Relaxed point defects in MnSn3O8 (Pmmm)

Each is one defect in a periodic cell, named by the atoms that it adds and removes. Nearby atoms may have rearranged, and its site needn't be the most stable one. Unless it was free, the lattice is the bulk crystal's, which may come from another functional.

One O vacancy (Mn8O63Sn24, net moment 26 μB), relaxed in r2SCAN+rVV10:
95
Lattice="-6.605 0 6.2564 -13.21 0 0 -13.21 -13.1363 12.5128" pbc="T T T"
O -8.692 0 0
Mn -6.606 0 0
O -4.628 0 0
O -2.206 0 0
Mn -0.209 0 0
O -13.156 -1.232 1.437
O -6.625 -1.22 1.459
Mn -3.366 0 1.507
Mn -9.673 0 1.681
O -15.226 0 3.006
O -11.929 -3.153 3.127
Sn -9.915 -3.159 3.13
O -5.324 -3.153 3.129
Sn -3.31 -3.159 3.126
O -14.504 -3.145 3.127
O -7.899 -3.145 3.129
Sn -13.12 0 3.102
O -11.062 0 3.148
O -4.457 0 3.108
O -8.621 0 3.25
Sn -6.515 0 3.155
Mn -16.278 0 4.575
O -16.513 -4.509 4.664
O -9.909 -4.517 4.664
Sn -13.214 -3.275 4.69
Sn -6.608 -3.273 4.693
O -16.517 -1.851 4.722
O -9.943 -1.883 4.725
Mn -9.971 0 4.749
O -13.23 -1.22 4.798
O -6.551 -1.232 4.82
O -17.803 -6.568 6.256
O -15.233 -6.568 6.256
Sn -13.215 -6.568 6.256
O -11.199 -6.568 6.256
O -8.627 -6.568 6.256
Sn -6.611 -6.568 6.256
O -18.519 -3.375 6.256
O -14.5 -3.363 6.256
O -11.932 -3.378 6.256
O -7.898 -3.355 6.256
Sn -16.506 -3.223 6.256
Sn -9.916 -3.228 6.256
Sn -16.518 -6.568 7.845
Sn -9.913 -6.568 7.845
O -16.513 -4.509 7.849
O -9.909 -4.517 7.849
Sn -19.818 -3.273 7.819
Sn -13.214 -3.275 7.823
O -16.517 -1.851 7.79
O -9.943 -1.883 7.787
O -19.822 -7.807 7.932
O -13.218 -7.805 7.934
O -19.822 -5.33 7.932
O -13.218 -5.331 7.934
O -21.761 -6.568 9.386
Mn -19.822 -6.568 9.384
O -17.881 -6.568 9.383
O -15.156 -6.568 9.383
Mn -13.217 -6.568 9.385
O -11.276 -6.568 9.386
O -19.823 -7.805 10.835
O -13.217 -7.807 10.837
O -19.823 -5.331 10.835
O -13.217 -5.33 10.837
Sn -19.819 -9.861 10.946
Sn -13.213 -9.863 10.95
O -23.118 -8.628 10.92
O -16.514 -8.62 10.92
Sn -23.123 -6.568 10.924
Sn -16.518 -6.568 10.924
O -23.122 -11.285 10.979
O -16.548 -11.253 10.982
Sn -23.111 -9.914 12.513
Sn -16.521 -9.908 12.513
O -25.124 -9.761 12.513
O -21.105 -9.773 12.513
O -18.537 -9.758 12.513
O -14.503 -9.781 12.513
O -26.366 -11.904 13.949
O -19.835 -11.917 13.971
O -23.122 -11.285 14.047
O -16.548 -11.253 14.044
Sn -26.423 -9.863 14.076
Sn -19.819 -9.861 14.08
O -23.118 -8.628 14.105
O -16.514 -8.62 14.106
O -27.714 -9.992 15.64
O -25.139 -9.983 15.64
Sn -23.125 -9.977 15.643
O -21.109 -9.992 15.642
O -18.534 -9.983 15.642
Sn -16.52 -9.977 15.639
O -26.44 -11.917 17.311
O -19.761 -11.904 17.333
